Relaxed structures from a DFT study of Hf(NEt2)4 adsorbed on bare Mo(110)

They can include metastable forms and reference structures, such as a clean host or a free molecule. Learned potentials proposed many of the starting structures, and made any amorphous part.

A slab (C16H40HfMo88N4), relaxed in r2SCAN+rVV10 with the first 44 atoms held:
149
Lattice="12.9631 0 0 -6.1003 11.8623 0 0 0 31" pbc="T T F"
Mo 6.482 0 5
Mo 9.15 0.539 5
Mo 11.819 1.078 5
Mo 1.525 1.618 5
Mo 4.194 2.157 5
Mo 6.863 2.696 5
Mo 9.532 3.235 5
Mo -0.762 3.774 5
Mo 1.906 4.314 5
Mo 4.575 4.853 5
Mo 7.244 5.392 5
Mo -3.05 5.931 5
Mo -0.381 6.47 5
Mo 2.288 7.01 5
Mo 4.957 7.549 5
Mo 7.625 8.088 5
Mo -2.669 8.627 5
Mo 0 9.166 5
Mo 2.669 9.706 5
Mo 5.338 10.245 5
Mo -4.957 10.784 5
Mo -2.288 11.323 5
Mo 0 0 7.223
Mo 2.669 0.539 7.223
Mo 5.338 1.078 7.223
Mo 8.007 1.618 7.223
Mo 10.676 2.157 7.223
Mo 0.381 2.696 7.223
Mo 3.05 3.235 7.223
Mo 5.719 3.774 7.223
Mo 8.388 4.314 7.223
Mo -1.906 4.853 7.223
Mo 0.763 5.392 7.223
Mo 3.431 5.931 7.223
Mo 6.1 6.47 7.223
Mo 8.769 7.01 7.223
Mo -1.525 7.549 7.223
Mo 1.144 8.088 7.223
Mo 3.813 8.627 7.223
Mo 6.482 9.166 7.223
Mo -3.813 9.706 7.223
Mo -1.144 10.245 7.223
Mo 1.525 10.784 7.223
Mo 4.194 11.323 7.223
Mo 1.524 1.62 9.443
Mo 0 9.16 9.45
Mo -4.958 10.786 9.439
Mo 6.477 0 9.46
Mo 9.155 0.545 9.456
Mo 11.813 1.075 9.451
Mo 4.192 2.156 9.459
Mo 6.868 2.695 9.456
Mo 9.534 3.238 9.456
Mo -0.757 3.782 9.457
Mo 1.922 4.326 9.478
Mo 4.587 4.864 9.484
Mo 7.239 5.4 9.461
Mo -3.052 5.935 9.456
Mo -0.377 6.465 9.456
Mo 2.3 7.014 9.478
Mo 4.936 7.528 9.473
Mo 7.602 8.08 9.473
Mo -2.67 8.621 9.454
Mo 2.678 9.708 9.463
Mo 5.327 10.231 9.472
Mo -2.288 11.317 9.455
Mo 1.494 10.819 11.543
Mo 0.029 0.005 11.579
Mo 2.666 0.507 11.585
Mo 5.344 1.063 11.59
Mo 8.011 1.611 11.58
Mo 10.687 2.164 11.6
Mo 0.362 2.67 11.577
Mo 3.044 3.178 11.605
Mo 5.732 3.732 11.569
Mo 8.409 4.327 11.569
Mo -1.902 4.852 11.594
Mo 0.724 5.367 11.625
Mo 8.802 7.031 11.59
Mo -1.536 7.563 11.591
Mo 1.112 8.107 11.564
Mo 6.496 9.145 11.568
Mo -3.803 9.717 11.591
Mo -1.161 10.244 11.593
Mo 4.232 11.349 11.625
Mo 3.769 8.617 11.724
Mo 3.452 5.917 11.769
Mo 6.094 6.472 11.761
H 5.144 10.522 13.486
H 3.552 2.719 13.641
H 6.259 4.231 13.701
H 7.959 4.811 13.718
H 1.03 4.893 13.705
H 1.653 8.702 13.694
H 3.498 11.234 13.742
H 1.187 6.678 13.794
H 8.498 7.09 13.894
N 2.988 5.643 14.033
N 6.532 6.286 14.126
H 6.869 9.07 14.057
N 3.702 9.151 14.063
C 4.246 10.51 14.149
C 6.972 4.882 14.241
C 1.541 5.745 14.245
Hf 4.513 7.168 14.329
H 1.95 3.086 14.406
C 3.031 3.145 14.53
H 1.549 11.041 14.497
C 7.648 7.117 14.62
C 2.301 8.995 14.551
H 4.616 4.538 14.753
C 3.526 4.539 14.857
C 7.294 8.552 14.93
H 11.328 0.196 15.211
H 8.191 9.113 15.2
C 1.594 10.185 15.179
H 3.313 2.444 15.321
H 2.254 8.146 15.25
H 7.818 3.337 15.433
H 0.56 9.89 15.373
H 8.064 6.669 15.531
C 4.753 11.105 15.461
C 7.198 4.22 15.605
C 1.017 5.672 15.676
H -0.029 5.983 15.676
H 6.581 8.605 15.757
H 3.31 4.751 15.909
H 5.503 10.469 15.929
H 6.27 3.881 16.065
H 1.064 4.663 16.089
H 2.04 10.507 16.119
H 3.964 11.306 16.185
H 7.721 4.865 16.311
H 1.584 6.337 16.33
N 4.449 7.323 16.435
H 5.353 5.466 16.606
H 3.608 9.208 16.6
C 5.003 6.256 17.263
C 4.009 8.444 17.256
H 6.956 7.152 17.594
H 4.87 8.917 17.757
H 4.221 5.796 17.888
H 2.061 7.692 17.87
C 6.167 6.661 18.167
C 2.959 8.122 18.318
H 6.593 5.773 18.641
H 2.668 9.039 18.835
H 5.858 7.34 18.963
H 3.326 7.424 19.072

A slab (C16H40HfMo88N4), relaxed in r2SCAN+rVV10 with the first 44 atoms held:
149
Lattice="12.9631 0 0 -6.1003 11.8623 0 0 0 31" pbc="T T F"
Mo 6.482 0 5
Mo 9.15 0.539 5
Mo 11.819 1.078 5
Mo 1.525 1.618 5
Mo 4.194 2.157 5
Mo 6.863 2.696 5
Mo 9.532 3.235 5
Mo -0.762 3.774 5
Mo 1.906 4.314 5
Mo 4.575 4.853 5
Mo 7.244 5.392 5
Mo -3.05 5.931 5
Mo -0.381 6.47 5
Mo 2.288 7.01 5
Mo 4.957 7.549 5
Mo 7.625 8.088 5
Mo -2.669 8.627 5
Mo 0 9.166 5
Mo 2.669 9.706 5
Mo 5.338 10.245 5
Mo -4.957 10.784 5
Mo -2.288 11.323 5
Mo 0 0 7.223
Mo 2.669 0.539 7.223
Mo 5.338 1.078 7.223
Mo 8.007 1.618 7.223
Mo 10.676 2.157 7.223
Mo 0.381 2.696 7.223
Mo 3.05 3.235 7.223
Mo 5.719 3.774 7.223
Mo 8.388 4.314 7.223
Mo -1.906 4.853 7.223
Mo 0.763 5.392 7.223
Mo 3.431 5.931 7.223
Mo 6.1 6.47 7.223
Mo 8.769 7.01 7.223
Mo -1.525 7.549 7.223
Mo 1.144 8.088 7.223
Mo 3.813 8.627 7.223
Mo 6.482 9.166 7.223
Mo -3.813 9.706 7.223
Mo -1.144 10.245 7.223
Mo 1.525 10.784 7.223
Mo 4.194 11.323 7.223
Mo -0.373 6.452 9.438
Mo -4.967 10.798 9.429
Mo 9.141 0.53 9.453
Mo 11.809 1.087 9.461
Mo 1.524 1.625 9.459
Mo 4.202 2.154 9.463
Mo 6.86 2.689 9.452
Mo 9.53 3.248 9.458
Mo -0.756 3.775 9.456
Mo 1.92 4.309 9.465
Mo 4.584 4.859 9.467
Mo 7.264 5.415 9.485
Mo -3.038 5.935 9.457
Mo 2.285 7.01 9.454
Mo 4.951 7.548 9.468
Mo 7.627 8.086 9.45
Mo -2.664 8.633 9.457
Mo 0.001 9.166 9.456
Mo 2.669 9.702 9.463
Mo 5.342 10.241 9.459
Mo -2.294 11.325 9.459
Mo 0.355 11.832 9.489
Mo 0.006 0.003 11.564
Mo 2.652 0.532 11.583
Mo 5.337 1.101 11.598
Mo 8.018 1.636 11.584
Mo 10.672 2.132 11.566
Mo 0.387 2.701 11.602
Mo 3.047 3.253 11.585
Mo 5.708 3.767 11.61
Mo 8.356 4.29 11.553
Mo 0.758 5.404 11.571
Mo 3.44 5.927 11.616
Mo 6.093 6.457 11.626
Mo -1.506 7.582 11.572
Mo 1.149 8.069 11.589
Mo 3.812 8.617 11.579
Mo 6.481 9.181 11.577
Mo -3.821 9.711 11.561
Mo 1.542 10.78 11.613
Mo 4.204 11.328 11.591
Mo -1.91 4.871 11.658
Mo 8.851 7.062 11.786
Mo -1.206 10.16 11.854
H 10.246 4.102 13.459
H 1.972 10.413 13.638
H 5.16 0.678 13.686
H 6.645 6.362 13.771
H -1.854 5.684 13.888
N 8.702 6.863 13.976
H 7.015 8.108 13.968
N -1.132 10.424 14.027
H 3.532 0.076 14.102
H 7.523 10.082 14.067
H 7.24 0.073 14.188
C 10.377 4.929 14.213
H 8.23 4.833 14.282
C 7.289 7.113 14.321
C -1.507 11.811 14.343
H 0.076 7.076 14.439
Hf -2.734 8.648 14.368
C 1.347 10.893 14.434
H 0.334 9.026 14.48
C 9.035 5.542 14.568
C 0.111 10.059 14.738
H 12.648 0.253 14.818
H 1.428 0.5 14.802
H -2.136 4.404 15.056
C 7.66 10.308 15.135
H 2.044 10.889 15.279
C -5.479 11.812 15.295
H -0.366 5.798 15.525
C -0.252 6.891 15.469
N -4.002 9.771 15.534
C 4.871 0.48 15.748
H 8.976 5.628 15.657
N -1.549 7.54 15.658
H 6.846 9.793 15.667
C 6.873 6.983 15.783
H -0.084 10.084 15.817
H 5.934 0.645 15.923
H 4.364 1.441 15.852
H 5.854 7.362 15.885
H 6.878 5.951 16.133
H 1.78 6.781 16.145
H 0.577 0.263 16.341
C 0.857 7.286 16.442
H 7.529 7.582 16.416
H 1.047 8.358 16.447
H -1.602 11.672 16.517
C -3.624 10.197 16.881
H -3.567 11.291 16.914
H -2.575 5.222 16.994
C -2.07 7.352 17.019
H -3.115 7.674 17.029
H -2.611 9.841 17.093
H 0.632 6.986 17.466
C -2.017 5.938 17.596
H -0.997 5.567 17.695
H -1.542 8.015 17.724
H 7.391 10.117 17.85
C -4.557 9.749 18.004
H 8.358 8.663 18.095
H -2.461 5.951 18.594
H -4.201 10.149 18.956

A slab (C16H40HfMo88N4), relaxed in r2SCAN+rVV10 with the first 44 atoms held:
149
Lattice="12.9631 0 0 -6.1003 11.8623 0 0 0 31" pbc="T T F"
Mo 6.482 0 5
Mo 9.15 0.539 5
Mo 11.819 1.078 5
Mo 1.525 1.618 5
Mo 4.194 2.157 5
Mo 6.863 2.696 5
Mo 9.532 3.235 5
Mo -0.762 3.774 5
Mo 1.906 4.314 5
Mo 4.575 4.853 5
Mo 7.244 5.392 5
Mo -3.05 5.931 5
Mo -0.381 6.47 5
Mo 2.288 7.01 5
Mo 4.957 7.549 5
Mo 7.625 8.088 5
Mo -2.669 8.627 5
Mo 0 9.166 5
Mo 2.669 9.706 5
Mo 5.338 10.245 5
Mo -4.957 10.784 5
Mo -2.288 11.323 5
Mo 0 0 7.223
Mo 2.669 0.539 7.223
Mo 5.338 1.078 7.223
Mo 8.007 1.618 7.223
Mo 10.676 2.157 7.223
Mo 0.381 2.696 7.223
Mo 3.05 3.235 7.223
Mo 5.719 3.774 7.223
Mo 8.388 4.314 7.223
Mo -1.906 4.853 7.223
Mo 0.763 5.392 7.223
Mo 3.431 5.931 7.223
Mo 6.1 6.47 7.223
Mo 8.769 7.01 7.223
Mo -1.525 7.549 7.223
Mo 1.144 8.088 7.223
Mo 3.813 8.627 7.223
Mo 6.482 9.166 7.223
Mo -3.813 9.706 7.223
Mo -1.144 10.245 7.223
Mo 1.525 10.784 7.223
Mo 4.194 11.323 7.223
Mo 1.528 1.616 9.442
Mo 4.196 2.157 9.448
Mo -0.764 3.776 9.443
Mo -0.385 6.472 9.449
Mo -2.285 11.327 9.442
Mo 6.496 0.006 9.477
Mo 9.136 0.516 9.496
Mo 11.801 1.062 9.469
Mo 6.871 2.693 9.459
Mo 9.521 3.22 9.474
Mo 1.904 4.311 9.46
Mo 4.576 4.858 9.463
Mo 7.252 5.39 9.465
Mo 9.913 5.928 9.453
Mo 2.284 7.008 9.461
Mo 4.958 7.547 9.463
Mo 7.62 8.086 9.457
Mo -2.67 8.633 9.457
Mo 0.015 9.177 9.466
Mo 2.687 9.718 9.484
Mo 5.328 10.242 9.454
Mo -4.96 10.787 9.456
Mo -6.066 11.858 11.546
Mo 2.661 0.552 11.58
Mo 5.297 1.083 11.552
Mo 10.687 2.169 11.565
Mo 0.407 2.714 11.582
Mo 3.027 3.235 11.582
Mo 5.711 3.814 11.563
Mo 8.405 4.348 11.605
Mo -1.887 4.87 11.593
Mo 0.757 5.374 11.603
Mo 3.429 5.916 11.592
Mo 6.101 6.475 11.602
Mo 8.773 7.021 11.609
Mo -1.545 7.515 11.586
Mo 1.137 8.041 11.582
Mo 3.834 8.618 11.584
Mo 6.487 9.158 11.573
Mo -3.815 9.692 11.577
Mo -1.157 10.222 11.596
Mo 7.96 1.63 11.732
Mo 1.582 10.767 11.754
Mo 4.179 11.328 11.815
H -0.852 9.596 13.47
H 5.591 1.509 13.589
H 10.804 1.997 13.65
H 0.988 8.119 13.763
H -0.681 11.389 13.835
H -0.572 1.26 13.879
H 5.945 3.238 13.875
H 8.001 4.014 13.879
H 3.484 8.83 14.025
H 5.302 9.829 14.034
N 7.584 1.96 14.133
N 1.054 10.232 14.103
H -5.544 11.176 14.102
N 4.628 11.813 14.074
C -0.407 10.386 14.174
C 11.365 1.266 14.278
C 6.141 2.21 14.253
H 9.378 3.021 14.34
Hf 8.55 0.034 14.379
C 8.322 3.172 14.544
C 1.372 8.858 14.521
C 5.379 10.683 14.715
C 2.811 8.562 14.85
H 2.936 7.493 15.031
C 6.853 10.906 15.004
H -2.238 10.332 15.231
H 0.773 8.602 15.402
H 7.275 9.96 15.352
C -1.199 10.069 15.444
H 4.433 2.579 15.472
H -1.208 2.964 15.494
C 11.393 1.943 15.647
C 5.393 2.068 15.584
H 4.879 10.377 15.635
H -1.185 9.008 15.698
H 3.13 9.114 15.737
H 5.174 1.025 15.811
H -5.922 11.664 15.765
C 8.152 3.669 15.976
H 10.405 1.988 16.102
H 7.185 4.144 16.137
H 8.922 4.419 16.174
H 12.072 1.454 16.344
H -0.873 10.638 16.311
H 0.692 11.85 16.261
H 5.924 2.501 16.426
N 2.758 11.784 16.45
H 8.273 2.853 16.692
H 4.771 11.725 16.958
C 1.438 11.789 17.064
H 1.238 9.646 17.359
C 3.807 11.632 17.449
H 7.373 0.839 17.66
C 1.116 10.57 17.927
H 3.789 10.617 17.878
H 9.875 1.803 18.224
H 0.089 10.618 18.293
C 9.865 0.777 18.597
H 1.77 10.519 18.798
H 10.74 0.642 19.235
H 8.981 0.659 19.225

A slab (C16H40HfMo88N4), relaxed in r2SCAN+rVV10 with the first 44 atoms held:
149
Lattice="12.9631 0 0 -6.1003 11.8623 0 0 0 31" pbc="T T F"
Mo 6.482 0 5
Mo 9.15 0.539 5
Mo 11.819 1.078 5
Mo 1.525 1.618 5
Mo 4.194 2.157 5
Mo 6.863 2.696 5
Mo 9.532 3.235 5
Mo -0.762 3.774 5
Mo 1.906 4.314 5
Mo 4.575 4.853 5
Mo 7.244 5.392 5
Mo -3.05 5.931 5
Mo -0.381 6.47 5
Mo 2.288 7.01 5
Mo 4.957 7.549 5
Mo 7.625 8.088 5
Mo -2.669 8.627 5
Mo 0 9.166 5
Mo 2.669 9.706 5
Mo 5.338 10.245 5
Mo -4.957 10.784 5
Mo -2.288 11.323 5
Mo 0 0 7.223
Mo 2.669 0.539 7.223
Mo 5.338 1.078 7.223
Mo 8.007 1.618 7.223
Mo 10.676 2.157 7.223
Mo 0.381 2.696 7.223
Mo 3.05 3.235 7.223
Mo 5.719 3.774 7.223
Mo 8.388 4.314 7.223
Mo -1.906 4.853 7.223
Mo 0.763 5.392 7.223
Mo 3.431 5.931 7.223
Mo 6.1 6.47 7.223
Mo 8.769 7.01 7.223
Mo -1.525 7.549 7.223
Mo 1.144 8.088 7.223
Mo 3.813 8.627 7.223
Mo 6.482 9.166 7.223
Mo -3.813 9.706 7.223
Mo -1.144 10.245 7.223
Mo 1.525 10.784 7.223
Mo 4.194 11.323 7.223
Mo 4.572 4.851 9.445
Mo 2.292 7.007 9.443
Mo -2.291 11.318 9.445
Mo 9.158 0.531 9.456
Mo 11.812 1.073 9.477
Mo 1.507 1.606 9.468
Mo 4.195 2.148 9.454
Mo 6.867 2.695 9.459
Mo 9.532 3.243 9.452
Mo -0.759 3.783 9.454
Mo 1.903 4.306 9.452
Mo 7.236 5.396 9.465
Mo -3.048 5.933 9.459
Mo -0.38 6.472 9.457
Mo 4.968 7.569 9.471
Mo 7.625 8.092 9.46
Mo -2.67 8.627 9.455
Mo 0.004 9.171 9.458
Mo 2.691 9.717 9.473
Mo 5.363 10.264 9.486
Mo -4.97 10.766 9.482
Mo 0.38 11.856 9.458
Mo 10.644 2.196 11.549
Mo 2.702 0.533 11.58
Mo 5.343 1.083 11.583
Mo 7.978 1.643 11.558
Mo 0.4 2.748 11.616
Mo 3.077 3.251 11.583
Mo 5.708 3.765 11.602
Mo 8.388 4.327 11.593
Mo -1.917 4.875 11.596
Mo 0.765 5.41 11.599
Mo 3.415 5.903 11.583
Mo 6.101 6.441 11.561
Mo 8.77 6.992 11.581
Mo -1.509 7.547 11.589
Mo 1.14 8.065 11.588
Mo 3.814 8.621 11.555
Mo -3.796 9.679 11.577
Mo -1.136 10.218 11.589
Mo 1.508 10.755 11.617
Mo 4.191 11.386 11.731
Mo 6.851 11.832 11.746
Mo 6.494 9.175 11.817
H 2.465 0.908 13.502
H -0.729 2.263 13.514
H 1.738 11.375 13.541
H 1.028 2.6 13.744
H 4.054 8.5 13.698
H -3.98 8.545 13.83
H 2.568 9.801 13.94
N 0.432 0.594 14.039
H 8.726 1.475 14.121
H 4.982 6.16 14.064
N 6.142 8.756 14.053
H 10.455 1.672 14.166
C 0.152 2.033 14.158
H -4.019 11.172 14.245
N 3.716 11.531 14.215
C 1.858 0.373 14.302
C 2.43 10.83 14.269
Hf 5.767 10.885 14.365
H 7.166 6.978 14.549
C 4.799 8.288 14.49
C 9.639 1.085 14.609
C 8.561 8.549 14.849
C 4.623 6.824 14.864
C 7.148 8.026 14.875
H 3.556 6.627 14.986
H -4.316 9.556 15.253
H 0.72 10.146 15.308
H 2.668 2.086 15.37
H -0.681 3.583 15.378
H -3.764 7.895 15.448
H 4.453 8.888 15.355
C 2.518 1.016 15.527
C -0.163 2.633 15.525
C 1.551 10.823 15.521
H 3.507 0.568 15.643
H 1.122 11.803 15.73
H 5.136 6.555 15.787
H 6.805 8.042 15.918
C 9.587 1.41 16.102
H -0.812 1.967 16.091
H 0.73 2.822 16.119
H 9.571 2.496 16.215
H 1.957 0.878 16.448
H 2.067 10.46 16.41
N 5.98 10.734 16.452
H -4.926 10.974 16.474
H 8.707 1.007 16.595
H 10.466 1.026 16.617
H 3.948 10.433 16.732
C 7.241 10.747 17.18
C 4.855 10.444 17.337
H 5.093 8.28 17.457
H 7.48 9.746 17.572
H 0.173 0.889 17.992
C 4.944 9.135 18.12
H 4.705 11.262 18.059
C -5.651 11.75 18.33
H 4.018 8.973 18.676
H -4.637 11.79 18.732
H 5.762 9.143 18.841
H 6.646 11.478 19.151

A slab (C16H40HfMo88N4), relaxed in r2SCAN+rVV10 with the first 44 atoms held:
149
Lattice="12.9631 0 0 -6.1003 11.8623 0 0 0 31" pbc="T T F"
Mo 6.482 0 5
Mo 9.15 0.539 5
Mo 11.819 1.078 5
Mo 1.525 1.618 5
Mo 4.194 2.157 5
Mo 6.863 2.696 5
Mo 9.532 3.235 5
Mo -0.762 3.774 5
Mo 1.906 4.314 5
Mo 4.575 4.853 5
Mo 7.244 5.392 5
Mo -3.05 5.931 5
Mo -0.381 6.47 5
Mo 2.288 7.01 5
Mo 4.957 7.549 5
Mo 7.625 8.088 5
Mo -2.669 8.627 5
Mo 0 9.166 5
Mo 2.669 9.706 5
Mo 5.338 10.245 5
Mo -4.957 10.784 5
Mo -2.288 11.323 5
Mo 0 0 7.223
Mo 2.669 0.539 7.223
Mo 5.338 1.078 7.223
Mo 8.007 1.618 7.223
Mo 10.676 2.157 7.223
Mo 0.381 2.696 7.223
Mo 3.05 3.235 7.223
Mo 5.719 3.774 7.223
Mo 8.388 4.314 7.223
Mo -1.906 4.853 7.223
Mo 0.763 5.392 7.223
Mo 3.431 5.931 7.223
Mo 6.1 6.47 7.223
Mo 8.769 7.01 7.223
Mo -1.525 7.549 7.223
Mo 1.144 8.088 7.223
Mo 3.813 8.627 7.223
Mo 6.482 9.166 7.223
Mo -3.813 9.706 7.223
Mo -1.144 10.245 7.223
Mo 1.525 10.784 7.223
Mo 4.194 11.323 7.223
Mo 9.157 0.539 9.446
Mo 11.812 1.085 9.45
Mo 1.523 1.629 9.449
Mo 4.189 2.151 9.448
Mo 6.864 2.698 9.437
Mo 4.573 4.849 9.44
Mo 2.282 7.011 9.443
Mo -0.002 9.163 9.437
Mo 0.379 11.854 9.45
Mo 9.53 3.245 9.47
Mo -0.757 3.774 9.457
Mo 1.91 4.313 9.453
Mo 7.251 5.411 9.474
Mo 9.907 5.93 9.469
Mo -0.388 6.468 9.455
Mo 4.972 7.561 9.473
Mo 7.652 8.114 9.492
Mo -2.677 8.619 9.489
Mo 2.672 9.701 9.455
Mo 5.35 10.243 9.451
Mo -4.956 10.781 9.495
Mo -2.311 11.307 9.485
Mo 12.925 0.002 11.553
Mo 5.356 1.122 11.558
Mo 8.006 1.607 11.603
Mo 10.667 2.153 11.573
Mo 0.403 2.697 11.573
Mo 3.047 3.227 11.594
Mo 5.694 3.761 11.584
Mo 8.344 4.264 11.588
Mo -1.882 4.83 11.623
Mo 0.797 5.41 11.57
Mo 3.417 5.915 11.591
Mo 6.08 6.464 11.555
Mo -1.51 7.593 11.553
Mo 1.15 8.063 11.586
Mo 3.779 8.627 11.554
Mo -1.111 10.235 11.631
Mo 1.543 10.804 11.552
Mo 4.188 11.338 11.573
Mo 2.721 0.544 11.672
Mo 8.823 6.983 11.757
Mo 6.458 9.155 11.793
Mo -3.898 9.708 11.851
H -1.156 5.444 13.504
H -0.652 11.185 13.492
N -3.661 11.408 13.554
H -5.76 11.768 13.628
H 8.42 4.3 13.819
H -1.609 9.645 13.848
H 10.464 4.271 13.945
H 5.792 6.699 13.898
H 3.325 9.702 13.968
N 8.824 6.392 14.065
H 7.034 5.306 14.179
H 4.281 7.497 14.16
N 5.981 8.775 14.162
C -1.334 10.653 14.211
H 1.528 2.081 14.275
C -1.922 5.147 14.273
Hf 8.09 8.393 14.275
H 5.561 10.819 14.279
C -4.873 11.8 14.292
C 8.084 5.176 14.434
H -2.256 7.257 14.355
C 5.325 7.496 14.506
C -2.553 11.473 14.544
H 3.849 0.657 14.682
C -2.782 6.342 14.659
C 5.309 9.92 14.843
C 1.24 1.294 14.982
C 3.796 9.845 14.952
H -1.294 4.809 15.1
H -0.689 10.507 15.081
H -5.1 11.028 15.05
H 3.426 10.799 15.335
H 0.235 1.517 15.351
H -2.951 11.123 15.503
H 3.442 9.051 15.611
H -2.877 6.374 15.746
H 1.93 1.324 15.828
C 8.208 4.715 15.885
H -1.959 8.572 15.883
H 5.713 10.062 15.856
C 5.38 7.064 15.968
H 7.47 3.93 16.064
H 9.193 4.303 16.109
H 4.837 6.122 16.081
N -4.006 8.853 16.123
H 6.404 6.9 16.312
H 8.016 5.534 16.583
H 4.922 7.8 16.63
C -2.655 8.86 16.671
H 6.965 9.074 16.707
H -2.354 9.877 16.965
C 7.959 9.121 17.161
H -4.924 11.297 17.182
H -2.807 6.94 17.703
C -2.436 7.952 17.883
H 7.959 8.316 17.912
C -4.874 10.462 17.881
H -1.368 7.888 18.103
H -3.933 10.538 18.428
H 7.278 10.576 18.604
H -2.932 8.332 18.777

The free adsorbate (C16H40HfN4), relaxed in r2SCAN+rVV10:
61
C16H40HfN4
Hf 0.018 -0.048 -0.177
C -1.061 2.174 3.158
C 0.119 1.611 2.371
N -0.095 0.273 1.835
C -0.421 -0.745 2.824
C 0.67 -0.979 3.865
H -1.979 2.126 2.569
H -1.227 1.624 4.086
H -0.876 3.217 3.423
H 0.33 2.278 1.526
H 1.02 1.647 3.003
H -1.363 -0.504 3.34
H -0.61 -1.68 2.289
H 1.612 -1.246 3.382
H 0.845 -0.091 4.476
H 0.386 -1.79 4.538
C -0.345 -3.986 -1.476
C -0.395 -3.035 -0.283
N -1.033 -1.755 -0.555
C -2.41 -1.828 -1.017
C -3.374 -2.442 -0.005
H 0.256 -4.867 -1.239
H 0.094 -3.493 -2.345
H -1.342 -4.333 -1.753
H -0.879 -3.551 0.562
H 0.633 -2.832 0.049
H -2.48 -2.383 -1.965
H -2.737 -0.809 -1.248
H -3.328 -1.901 0.942
H -3.139 -3.49 0.194
H -4.399 -2.401 -0.379
C -2.184 3.43 -0.229
C -2.149 1.972 -0.682
N -0.855 1.508 -1.16
C -0.354 2.192 -2.346
C 0.761 3.193 -2.054
H -1.452 3.609 0.56
H -1.962 4.104 -1.057
H -3.174 3.688 0.154
H -2.916 1.825 -1.461
H -2.453 1.334 0.161
H -1.186 2.697 -2.855
H 0.028 1.455 -3.063
H 0.428 3.965 -1.359
H 1.61 2.675 -1.602
H 1.105 3.677 -2.972
C 3.225 0.945 0.879
C 3.258 0.146 -0.41
N 1.931 -0.194 -0.881
C 1.924 -0.693 -2.252
C 2.711 -1.984 -2.469
H 2.688 1.886 0.738
H 4.236 1.177 1.215
H 2.718 0.386 1.668
H 3.779 0.73 -1.188
H 3.869 -0.756 -0.254
H 2.31 0.081 -2.937
H 0.88 -0.871 -2.555
H 2.569 -2.354 -3.486
H 2.382 -2.757 -1.772
H 3.78 -1.826 -2.32
